Relaxed surfaces of Th2BaSrRb2Cs2O8 (Pma2)

Miller indices refer to the conventional cell with roughly a = 13.5 Å, b = 6.5 Å, c = 7.6 Å. A slab's termination, or an adsorbate's site, needn't be the most stable one. Unless it was free, the lattice is the bulk crystal's, which may come from another functional.

A (100) slab (2 Ba, 4 Cs, 16 O, 4 Rb, 2 Sr and 4 Th atoms), relaxed in r2SCAN with the first 12 atoms held:
32
Lattice="6.5027 0 0 0 7.636 0 0 0 29.79" pbc="T T F"
O 2.073 0.139 12.729
O 5.304 1.702 12.728
O 2.375 3.594 12.795
O 5.496 5.993 12.766
Rb 1.1 1.889 14.895
Cs 4.453 3.819 14.895
Cs 1.192 5.726 14.895
Rb 4.319 7.632 14.895
O 2.375 3.594 16.995
O 5.496 5.993 17.024
O 2.073 0.139 17.061
O 5.304 1.702 17.062
Rb 2.234 0.131 8.531
Cs 5.228 5.356 8.466
O 0.92 6.059 10.198
O 4.361 0.046 10.366
O 1.243 1.668 10.413
O 4.166 3.706 10.39
Th 6.477 0.01 11.545
Th 3.273 1.923 11.527
Ba 0.066 3.836 11.474
Sr 3.24 5.716 11.612
Th 3.246 1.886 18.237
Th 6.501 7.629 18.233
Ba 0.054 3.892 18.309
Sr 3.305 5.646 18.268
O 4.191 3.556 19.437
O 1.089 6.013 19.405
O 4.427 0.22 19.482
O 1.177 1.611 19.498
Rb 5.528 2.146 21.227
Cs 2.338 7.26 21.401

A (010) slab (4 Ba, 8 Cs, 32 O, 8 Rb, 4 Sr and 8 Th atoms), relaxed in r2SCAN with the first 36 atoms held:
64
Lattice="7.636 0 0 0 13.41 0 0 0 31.3982" pbc="T T F"
Th 1.885 0 12.448
Sr 5.712 0 12.448
Th 1.885 6.705 12.448
Sr 5.712 6.705 12.448
O 3.594 1.253 13.324
O 3.594 5.452 13.324
Rb 7.632 10.057 13.516
O 0.139 1.187 13.626
O 0.139 5.518 13.626
Cs 3.819 10.057 13.65
Cs 5.726 3.352 14.507
O 1.702 7.89 14.5
O 1.702 12.225 14.5
Rb 1.889 3.352 14.599
O 5.993 7.928 14.693
O 5.993 12.187 14.693
Th -0.001 0 15.699
Ba 3.856 0 15.699
Th -0.001 6.705 15.699
Ba 3.856 6.705 15.699
O 5.993 1.223 16.705
O 5.993 5.482 16.705
Rb 1.889 10.057 16.799
O 1.702 1.185 16.898
O 1.702 5.52 16.898
Cs 5.726 10.057 16.891
Cs 3.819 3.352 17.749
O 0.139 7.892 17.772
O 0.139 12.223 17.772
Rb 7.632 3.352 17.883
O 3.594 7.958 18.074
O 3.594 12.157 18.074
Th 1.885 0 18.95
Sr 5.712 0 18.95
Th 1.885 6.705 18.95
Sr 5.712 6.705 18.95
O 6.033 12.137 8.443
Ba 3.921 13.326 9.219
Th 7.538 13.301 9.336
Cs 5.741 9.464 10.025
O 5.952 1.085 10.141
O 1.654 0.992 10.258
Rb 1.907 9.562 10.289
O 1.742 5.179 10.874
Cs 3.782 3.594 10.981
O 0.079 12.24 11.224
Rb 0.007 3.376 11.286
O 3.58 12.265 11.385
O 0.062 8.043 11.561
O 3.732 8.058 11.641
O 0.062 1.338 19.837
O 3.732 1.353 19.757
O 3.58 5.56 20.013
Rb 0.007 10.081 20.113
O 0.079 5.535 20.174
Cs 3.782 10.299 20.417
O 1.742 11.884 20.524
Rb 1.907 2.857 21.11
O 1.654 7.697 21.141
O 5.952 7.79 21.257
Cs 5.741 2.759 21.373
Th 7.538 6.596 22.062
Ba 3.921 6.621 22.179
O 6.033 5.432 22.955

A (001) slab (4 Ba, 8 Cs, 32 O, 8 Rb, 4 Sr and 8 Th atoms), relaxed in r2SCAN with the first 28 atoms held:
64
Lattice="6.5027 0 0 0 13.41 0 0 0 29.7963" pbc="T T F"
Th 3.251 0 11.999
Rb 1.1 3.352 12.003
Th 3.251 6.705 11.999
Rb 5.403 10.057 12.003
O 2.375 1.253 13.708
O 2.375 5.452 13.708
O 4.128 7.958 13.708
O 4.128 12.157 13.708
Cs 4.453 3.352 13.933
Cs 2.049 10.057 13.933
Ba 0 0 13.97
Ba 0 6.705 13.97
Sr 3.251 0 15.826
Cs 1.192 3.352 15.84
Sr 3.251 6.705 15.826
Cs 5.311 10.057 15.84
O 5.496 1.223 16.107
O 5.496 5.482 16.107
O 1.006 7.928 16.107
O 1.006 12.187 16.107
Th 0 0 17.749
Rb 4.319 3.352 17.747
Th 0 6.705 17.749
Rb 2.183 10.057 17.747
O 2.073 1.187 17.889
O 2.073 5.518 17.889
O 4.43 7.892 17.889
O 4.43 12.223 17.889
Cs 0.432 3.352 7.631
Cs 6.071 10.057 7.631
Sr 3.251 0 8.459
O 5.35 1.234 8.542
O 5.35 5.471 8.542
Sr 3.251 6.705 8.459
O 1.153 7.938 8.542
O 1.153 12.176 8.542
Th 0 0 10.038
Th 0 6.705 10.038
Rb 4.176 3.352 10.087
Rb 2.327 10.057 10.087
O 2.089 1.186 10.208
O 2.089 5.519 10.208
O 4.414 7.891 10.208
O 4.414 12.224 10.208
O 5.297 1.151 11.812
O 5.297 5.554 11.812
O 1.206 7.856 11.812
O 1.206 12.259 11.812
O 5.359 1.159 19.552
Rb 0.949 3.352 19.639
O 5.359 5.546 19.552
O 1.144 7.864 19.552
Rb 5.554 10.057 19.639
O 1.144 12.251 19.552
Th 3.251 0 19.652
Th 3.251 6.705 19.652
O 2.198 1.3 21.151
O 2.198 5.405 21.151
O 4.305 8.005 21.151
O 4.305 12.11 21.151
Ba 0 0 21.499
Ba 0 6.705 21.499
Cs 3.851 3.352 21.989
Cs 2.652 10.057 21.989

A (011) slab (6 Ba, 12 Cs, 48 O, 12 Rb, 6 Sr and 12 Th atoms), relaxed in r2SCAN with the first 42 atoms held:
96
Lattice="10.0297 0 0 0 13.41 0 0 0 31.6342" pbc="T T F"
Sr 2.241 0 12.709
Sr 2.241 6.705 12.709
Rb 4.395 3.352 13.141
O 4.575 7.892 13.149
O 4.575 12.223 13.149
O 6.332 1.185 13.497
O 6.332 5.52 13.497
Rb 6.539 10.057 13.543
Ba 8.75 0 13.981
Ba 8.75 6.705 13.981
Cs 0.916 3.352 14.286
O 0.999 7.928 14.6
O 0.999 12.187 14.6
Rb 3.01 10.057 14.767
O 3.048 1.187 14.943
O 3.048 5.518 14.943
Th 5.141 0 15.178
Th 5.141 6.705 15.178
Cs 7.393 3.352 15.517
O 7.01 7.958 15.619
O 7.01 12.157 15.619
O 9.724 1.223 16.132
O 9.724 5.482 16.132
Cs 9.4 10.057 16.101
Th 1.597 0 16.431
Th 1.597 6.705 16.431
O 3.671 7.89 16.622
O 3.671 12.225 16.622
Rb 3.748 3.352 16.819
O 5.873 1.253 16.954
O 5.873 5.452 16.954
Cs 5.834 10.057 17.348
Sr 8.054 0 17.66
Sr 8.054 6.705 17.66
Rb 0.179 3.352 18.092
O 0.359 7.892 18.1
O 0.359 12.223 18.1
O 2.116 1.185 18.448
O 2.116 5.52 18.448
Rb 2.322 10.057 18.493
Ba 4.533 0 18.932
Ba 4.533 6.705 18.932
Rb 9.138 3.352 7.984
O 0.555 1.209 8.795
O 0.555 5.496 8.795
Ba 2.874 6.802 9.067
Ba 2.874 13.313 9.067
Cs 5.478 3.352 9.246
Rb 6.803 10.057 9.54
O 5.006 8.004 9.827
O 5.006 12.111 9.827
O 7.372 1.345 10.194
O 7.372 5.36 10.194
Th 9.383 0.184 10.32
Th 9.383 6.521 10.32
Cs 1.745 3.352 10.545
O 1.246 7.798 10.659
O 1.246 12.317 10.659
O 3.885 1.217 11.017
O 3.885 5.488 11.017
Cs 3.452 10.057 11.131
Th 5.804 6.713 11.437
Th 5.804 13.402 11.437
O 7.898 7.89 11.568
O 7.898 12.225 11.568
Rb 7.984 3.352 12.027
O 0.08 1.282 12.094
O 0.08 5.423 12.094
Cs 9.989 10.057 12.176
Cs 6.843 3.352 19.437
O 6.835 7.927 19.508
O 6.835 12.188 19.508
Rb 8.822 10.057 19.634
O 8.875 1.158 20.004
O 8.875 5.547 20.004
Th 0.926 6.711 20.184
Th 0.926 13.404 20.184
Cs 3.342 3.352 20.49
O 2.798 7.995 20.654
O 2.798 12.12 20.654
Cs 5.02 10.057 20.993
O 5.56 1.144 21.055
O 5.56 5.561 21.055
Th 7.416 6.864 21.34
Th 7.416 13.251 21.34
O 9.418 8.007 21.503
O 9.418 12.107 21.503
O 1.85 1.263 21.774
O 1.85 5.442 21.774
Rb 0.084 3.352 22.127
Sr 3.9 0.05 22.371
Sr 3.9 6.655 22.371
Cs 1.283 10.057 22.447
O 6.046 7.934 22.743
O 6.046 12.181 22.743
Rb 7.485 10.057 23.659

A (100) slab (4 Ba, 8 Cs, 32 O, 8 Rb, 4 Sr and 8 Th atoms), relaxed in r2SCAN with the first 36 atoms held:
64
Lattice="6.5027 0 0 0 7.636 0 0 0 43.1999" pbc="T T F"
Rb 1.1 1.889 14.895
Cs 4.453 3.819 14.895
Cs 1.192 5.726 14.895
Rb 4.319 7.632 14.895
O 2.375 3.594 16.995
O 5.496 5.993 17.024
O 2.073 0.139 17.061
O 5.304 1.702 17.062
Th 0 -0.001 18.247
Th 3.251 1.885 18.247
Ba 0 3.856 18.247
Sr 3.251 5.712 18.247
O 4.43 0.139 19.434
O 1.199 1.702 19.433
O 4.128 3.594 19.5
O 1.006 5.993 19.471
Rb 5.403 1.889 21.6
Cs 2.049 3.819 21.6
Cs 5.311 5.726 21.6
Rb 2.183 7.632 21.6
O 4.128 3.594 23.7
O 1.006 5.993 23.729
O 4.43 0.139 23.765
O 1.199 1.702 23.767
Th 0 -0.001 24.952
Th 3.251 1.885 24.952
Ba 0 3.856 24.952
Sr 3.251 5.712 24.952
O 2.073 0.139 26.139
O 5.304 1.702 26.138
O 2.375 3.594 26.205
O 5.496 5.993 26.176
Rb 1.1 1.889 28.305
Cs 4.453 3.819 28.305
Cs 1.192 5.726 28.305
Rb 4.319 7.632 28.305
Rb 2.218 0.116 8.526
Cs 5.195 5.349 8.468
O 0.903 6.05 10.188
O 4.332 0.024 10.37
O 1.224 1.655 10.402
O 4.131 3.705 10.401
Th 3.246 1.913 11.529
Ba 0.048 3.824 11.462
Th 6.457 7.635 11.534
Sr 3.219 5.704 11.623
O 2.039 0.131 12.726
O 5.285 1.707 12.696
O 2.341 3.561 12.829
O 5.505 5.969 12.761
O 2.055 0.174 30.447
O 2.368 3.607 30.409
O 5.494 5.963 30.448
O 5.296 1.695 30.475
Th 3.236 1.888 31.643
Th 6.494 7.625 31.637
Ba 0.05 3.888 31.734
Sr 3.304 5.639 31.682
O 1.09 6.018 32.81
O 4.419 0.215 32.884
O 1.17 1.602 32.909
O 4.181 3.553 32.852
Rb 5.513 2.129 34.637
Cs 2.328 7.263 34.808
